Relaxed structures from a DFT study of CH3NCH2 adsorbed on Ir(111)

They can include metastable forms and reference structures, such as a clean host or a free molecule. Learned potentials proposed many of the starting structures, and made any amorphous part.

A slab (C2H5Ir96N), relaxed in rev-vdW-DF2 with the first 64 atoms held:
104
Lattice="10.9144 0 0 -5.4572 9.4522 0 0 0 27.5" pbc="T T F"
Ir 1.364 0.788 6
Ir 4.093 0.788 6
Ir 6.822 0.788 6
Ir 9.55 0.788 6
Ir 0 3.151 6
Ir 2.729 3.151 6
Ir 5.457 3.151 6
Ir 8.186 3.151 6
Ir -1.364 5.514 6
Ir 1.364 5.514 6
Ir 4.093 5.514 6
Ir 6.822 5.514 6
Ir -2.729 7.877 6
Ir 0 7.877 6
Ir 2.729 7.877 6
Ir 5.457 7.877 6
Ir 0 0 8.228
Ir 2.729 0 8.228
Ir 5.457 0 8.228
Ir 8.186 0 8.228
Ir -1.364 2.363 8.228
Ir 1.364 2.363 8.228
Ir 4.093 2.363 8.228
Ir 6.822 2.363 8.228
Ir -2.729 4.726 8.228
Ir 0 4.726 8.228
Ir 2.729 4.726 8.228
Ir 5.457 4.726 8.228
Ir -4.093 7.089 8.228
Ir -1.364 7.089 8.228
Ir 1.364 7.089 8.228
Ir 4.093 7.089 8.228
Ir 0 1.575 10.456
Ir 2.729 1.575 10.456
Ir 5.457 1.575 10.456
Ir 8.186 1.575 10.456
Ir -1.364 3.938 10.456
Ir 1.364 3.938 10.456
Ir 4.093 3.938 10.456
Ir 6.822 3.938 10.456
Ir -2.729 6.301 10.456
Ir 0 6.301 10.456
Ir 2.729 6.301 10.456
Ir 5.457 6.301 10.456
Ir -4.093 8.665 10.456
Ir -1.364 8.665 10.456
Ir 1.364 8.665 10.456
Ir 4.093 8.665 10.456
Ir 1.364 0.788 12.684
Ir 4.093 0.788 12.684
Ir 6.822 0.788 12.684
Ir 9.55 0.788 12.684
Ir 0 3.151 12.684
Ir 2.729 3.151 12.684
Ir 5.457 3.151 12.684
Ir 8.186 3.151 12.684
Ir -1.364 5.514 12.684
Ir 1.364 5.514 12.684
Ir 4.093 5.514 12.684
Ir 6.822 5.514 12.684
Ir -2.729 7.877 12.684
Ir 0 7.877 12.684
Ir 2.729 7.877 12.684
Ir 5.457 7.877 12.684
Ir 0.003 0.003 14.894
Ir 1.363 2.347 14.91
Ir 4.089 2.348 14.893
Ir 6.832 2.349 14.897
Ir -1.355 2.351 14.905
Ir -2.724 4.72 14.907
Ir 0.005 4.718 14.896
Ir 2.731 4.719 14.902
Ir 5.461 4.724 14.888
Ir -4.089 7.097 14.907
Ir -1.361 7.085 14.899
Ir 1.373 7.086 14.899
Ir 4.104 7.096 14.913
Ir -2.747 9.434 14.922
Ir 0.003 9.442 14.91
Ir 2.755 9.44 14.924
Ir 2.764 1.571 17.072
Ir 5.468 1.565 17.082
Ir 8.175 1.575 17.074
Ir -1.357 3.947 17.08
Ir 1.386 3.945 17.081
Ir 4.105 3.918 17.08
Ir 6.831 3.918 17.079
Ir 5.473 6.229 17.056
Ir -2.708 6.281 17.087
Ir 0.014 6.295 17.083
Ir 2.732 6.283 17.084
Ir 1.382 8.646 17.085
Ir -1.358 8.65 17.087
Ir 0.005 1.631 17.157
Ir -4.09 8.648 17.175
Ir 4.116 8.651 17.176
N 5.474 8.868 18.772
C 0.018 0.842 19.096
H 5.471 6.917 19.59
H 0.928 1.119 19.653
H 10.025 1.121 19.658
C 5.47 7.964 19.93
H -4.546 8.149 20.541
H 4.566 8.15 20.533

A slab (C2H5Ir96N), relaxed in rev-vdW-DF2 with the first 64 atoms held:
104
Lattice="10.9144 0 0 -5.4572 9.4522 0 0 0 27.5" pbc="T T F"
Ir 1.364 0.788 6
Ir 4.093 0.788 6
Ir 6.822 0.788 6
Ir 9.55 0.788 6
Ir 0 3.151 6
Ir 2.729 3.151 6
Ir 5.457 3.151 6
Ir 8.186 3.151 6
Ir -1.364 5.514 6
Ir 1.364 5.514 6
Ir 4.093 5.514 6
Ir 6.822 5.514 6
Ir -2.729 7.877 6
Ir 0 7.877 6
Ir 2.729 7.877 6
Ir 5.457 7.877 6
Ir 0 0 8.228
Ir 2.729 0 8.228
Ir 5.457 0 8.228
Ir 8.186 0 8.228
Ir -1.364 2.363 8.228
Ir 1.364 2.363 8.228
Ir 4.093 2.363 8.228
Ir 6.822 2.363 8.228
Ir -2.729 4.726 8.228
Ir 0 4.726 8.228
Ir 2.729 4.726 8.228
Ir 5.457 4.726 8.228
Ir -4.093 7.089 8.228
Ir -1.364 7.089 8.228
Ir 1.364 7.089 8.228
Ir 4.093 7.089 8.228
Ir 0 1.575 10.456
Ir 2.729 1.575 10.456
Ir 5.457 1.575 10.456
Ir 8.186 1.575 10.456
Ir -1.364 3.938 10.456
Ir 1.364 3.938 10.456
Ir 4.093 3.938 10.456
Ir 6.822 3.938 10.456
Ir -2.729 6.301 10.456
Ir 0 6.301 10.456
Ir 2.729 6.301 10.456
Ir 5.457 6.301 10.456
Ir -4.093 8.665 10.456
Ir -1.364 8.665 10.456
Ir 1.364 8.665 10.456
Ir 4.093 8.665 10.456
Ir 1.364 0.788 12.684
Ir 4.093 0.788 12.684
Ir 6.822 0.788 12.684
Ir 9.55 0.788 12.684
Ir 0 3.151 12.684
Ir 2.729 3.151 12.684
Ir 5.457 3.151 12.684
Ir 8.186 3.151 12.684
Ir -1.364 5.514 12.684
Ir 1.364 5.514 12.684
Ir 4.093 5.514 12.684
Ir 6.822 5.514 12.684
Ir -2.729 7.877 12.684
Ir 0 7.877 12.684
Ir 2.729 7.877 12.684
Ir 5.457 7.877 12.684
Ir -1.357 2.363 14.897
Ir 1.367 2.364 14.901
Ir 4.097 2.361 14.9
Ir 6.826 2.36 14.9
Ir -2.719 4.726 14.897
Ir 0.006 4.74 14.926
Ir 2.728 4.726 14.897
Ir 5.461 4.723 14.9
Ir -4.087 7.088 14.899
Ir -1.348 7.08 14.925
Ir 1.357 7.079 14.926
Ir 4.094 7.087 14.898
Ir -5.453 9.45 14.899
Ir -2.723 9.447 14.902
Ir 0.004 9.444 14.896
Ir 2.733 9.445 14.897
Ir 0.012 1.566 17.082
Ir 2.742 1.568 17.082
Ir 5.47 1.571 17.082
Ir 8.2 1.568 17.086
Ir -1.365 3.913 17.07
Ir 1.391 3.914 17.081
Ir 4.106 3.931 17.084
Ir 6.832 3.929 17.081
Ir -2.741 6.294 17.073
Ir 2.767 6.287 17.073
Ir 5.47 6.294 17.083
Ir -4.085 8.66 17.083
Ir -1.359 8.678 17.082
Ir 1.379 8.681 17.071
Ir 4.104 8.657 17.082
Ir 0.011 6.294 17.248
N 0.041 6.303 19.325
H 1.797 7.36 19.543
H -1.095 4.584 19.738
H -2.009 6.11 19.749
C -1.056 5.642 20.043
C 0.961 6.855 20.033
H -0.91 5.721 21.131
H 0.906 6.819 21.126
